Relaxed structures: Ti5Se8

One point defect at a time was put into Ti5Se8: Ti vacancy (site 2 of 3); Se vacancy (site 1 of 3); B interstitial. The perfect cell has 26 atoms. Its lattice was held, and the atoms relaxed.

Ti5Se8 (C2/m), relaxed in r2SCAN:
{"group": "C2/m", "cell": {"a": 12.034, "b": 7.227, "c": 8.622, "beta": 133.7}, "sites": [["Se", "4i", 0.0389, 0, 0.3341], ["Se", "4i", 0.043, 0.5, 0.3306], ["Se", "8j", 0.2068, 0.2535, 0.1708], ["Ti", "2a", 0, 0, 0], ["Ti", "4h", 0, 0.2683, 0.5], ["Ti", "4i", 0.2475, 0.5, 0.9866]]}

Ti5Se8 (C2/m), relaxed in PBEsol:
{"group": "C2/m", "cell": {"a": 11.917, "b": 7.066, "c": 8.5, "beta": 134.06}, "sites": [["Se", "4i", 0.0446, 0, 0.3378], ["Se", "4i", 0.0461, 0.5, 0.3303], ["Se", "8j", 0.2048, 0.2567, 0.1718], ["Ti", "2a", 0, 0, 0], ["Ti", "4h", 0, 0.2663, 0.5], ["Ti", "4i", 0.2478, 0.5, 0.9874]]}

A neutral Ti vacancy (site 2 of 3) in Ti5Se8 (C2/m), 26-atom cell, relaxed in r2SCAN:
25
Lattice="0 7.2273 0 -5.9504 0 6.2394 6.0833 0 6.2272" pbc="T T T"
Ti 0 7.099 0
Se -1.565 0.013 2.058
Se -1.46 3.624 2.067
Ti 3.042 1.649 3.114
Ti -2.975 1.969 3.12
Ti -2.975 5.321 3.12
Se 1.544 0.044 4.179
Se 1.598 3.61 4.206
Se -1.426 1.796 5.154
Se 4.594 1.8 5.168
Se 4.594 5.411 5.194
Se -1.407 5.452 5.168
Ti 3.046 7.195 6.054
Ti -2.882 3.631 6.234
Ti 0.066 3.612 6.233
Ti 3.015 3.631 6.233
Ti -2.913 7.195 6.413
Se -4.461 1.8 7.298
Se 1.559 1.796 7.312
Se -4.461 5.411 7.273
Se 1.54 5.452 7.298
Se -1.411 0.044 8.288
Se -1.465 3.61 8.261
Se 1.698 0.013 10.409
Se 1.593 3.624 10.4

A neutral Ti vacancy (site 2 of 3) in Ti5Se8 (C2/m), 26-atom cell, relaxed in PBEsol:
25
Lattice="0 7.0656 0 -5.8983 0 6.1201 6.0182 0 6.0967" pbc="T T T"
Ti 0 6.932 0
Se -1.5 0.007 2.044
Se -1.404 3.533 2.023
Ti 3.009 1.65 3.048
Ti -2.949 1.899 3.06
Ti -2.949 5.202 3.06
Se 1.515 0.018 4.089
Se 1.548 3.544 4.088
Se -1.369 1.731 5.047
Se 4.548 5.266 5.047
Se 4.58 1.788 5.059
Se -1.372 5.356 5.053
Ti 3.023 7.053 5.964
Ti -2.864 3.541 6.084
Ti 0.06 3.549 6.108
Ti 2.984 3.541 6.132
Ti -2.903 7.053 6.253
Se 1.489 1.731 7.17
Se -4.46 1.788 7.158
Se -4.428 5.266 7.17
Se 1.492 5.356 7.163
Se -1.395 0.018 8.128
Se -1.428 3.544 8.128
Se 1.62 0.007 10.173
Se 1.524 3.533 10.194

A neutral Se vacancy (site 1 of 3) in Ti5Se8 (C2/m), 26-atom cell, relaxed in r2SCAN:
25
Lattice="0 7.2273 0 -5.9504 0 6.2394 6.0833 0 6.2272" pbc="T T T"
Se -1.397 3.614 2.066
Ti -3.068 2.201 3.271
Ti -3.068 5.026 3.271
Se 1.428 0 4.011
Se 1.622 3.614 4.174
Se -1.408 1.817 5.162
Se 4.564 1.771 5.221
Se -1.408 5.41 5.162
Se 4.564 5.457 5.221
Ti 2.889 0 5.878
Ti -2.912 0 6.32
Ti -2.933 3.614 6.303
Ti 0.096 3.614 6.26
Ti 3.058 3.614 6.365
Se -4.52 1.767 7.312
Se 1.605 1.75 7.331
Se -4.52 5.461 7.312
Se 1.605 5.477 7.331
Se -1.344 0 8.297
Se -1.389 3.614 8.372
Ti -2.895 1.708 9.268
Ti -2.895 5.52 9.268
Se 1.851 0 10.262
Se 1.39 3.614 10.601
Ti 0.321 0 12.166

A neutral Se vacancy (site 1 of 3) in Ti5Se8 (C2/m), 26-atom cell, relaxed in PBEsol:
25
Lattice="0 7.0656 0 -5.8983 0 6.1201 6.0182 0 6.0967" pbc="T T T"
Se -1.406 3.533 2.089
Ti -3.005 1.948 3.163
Ti -3.005 5.118 3.163
Se 1.44 0 3.998
Se 1.578 3.533 4.06
Se -1.351 1.728 5.03
Se -1.351 5.337 5.03
Se 4.561 1.797 5.096
Se 4.561 5.268 5.096
Ti 2.969 0 5.854
Ti -2.93 0 6.135
Ti -2.881 3.533 6.133
Ti 0.094 3.533 6.113
Ti 3.004 3.533 6.265
Se 1.525 1.69 7.172
Se -4.498 1.774 7.179
Se -4.498 5.292 7.179
Se 1.525 5.375 7.172
Se -1.318 0 8.098
Se -1.331 3.533 8.197
Ti -2.862 1.674 9.095
Ti -2.862 5.392 9.095
Se 1.583 0 10.102
Se 1.458 3.533 10.262
Ti 0.16 0 12.107

A neutral B interstitial in Ti5Se8 (C2/m), 26-atom cell, relaxed in r2SCAN:
27
Lattice="0 7.2273 0 -5.9504 0 6.2394 6.0833 0 6.2272" pbc="T T T"
Se -1.62 7.195 2.076
Se -1.259 3.581 2.166
Ti -3.055 1.994 3.207
Ti -3.055 5.169 3.207
Se 1.555 7.195 4.093
B -1.442 3.581 4.196
Se 1.775 3.581 4.159
Se -1.368 1.633 5.144
Se 4.587 1.802 5.142
Se 4.587 5.361 5.142
Se -1.368 5.53 5.144
Ti -2.985 3.581 5.975
Ti -0.002 3.581 6.006
Ti 3.102 7.195 6.13
Ti -3.074 7.195 6.182
Ti 5.984 7.195 6.216
Ti 3.092 3.581 6.402
Se -4.503 1.796 7.25
Se 1.552 1.792 7.257
Se -4.503 5.366 7.25
Se 1.552 5.37 7.257
Se -1.485 3.581 8.158
Se -1.377 7.195 8.19
Ti -2.889 1.64 9.217
Ti -2.889 5.522 9.217
Se 1.557 7.195 10.314
Se 1.351 3.581 10.375

A neutral B interstitial in Ti5Se8 (C2/m), 26-atom cell, relaxed in PBEsol:
27
Lattice="0 7.0656 0 -5.8983 0 6.1201 6.0182 0 6.0967" pbc="T T T"
Se -1.224 3.501 2.078
Se -1.576 7.034 2.05
Se 1.701 3.501 4.046
Se 1.479 7.034 4.011
B -1.464 3.501 4.098
Se -1.31 1.602 5.032
Se 4.559 1.786 5.02
Se 4.559 5.216 5.02
Se -1.31 5.401 5.032
Ti -2.965 3.501 5.904
Ti 0.05 3.501 5.937
Ti 3.049 7.034 5.981
Ti -3.049 7.034 6.067
Ti 5.934 7.034 6.084
Ti 3.044 3.501 6.273
Se 1.493 1.719 7.128
Se -4.498 1.778 7.113
Se -4.498 5.225 7.113
Se 1.493 5.283 7.128
Se -1.429 3.501 8.032
Se -1.33 7.034 8.014
Ti -2.868 1.604 9.045
Ti -2.868 5.398 9.045
Ti 2.993 1.935 9.226
Ti 2.993 5.068 9.226
Se 1.497 7.034 10.09
Se 1.307 3.501 10.173
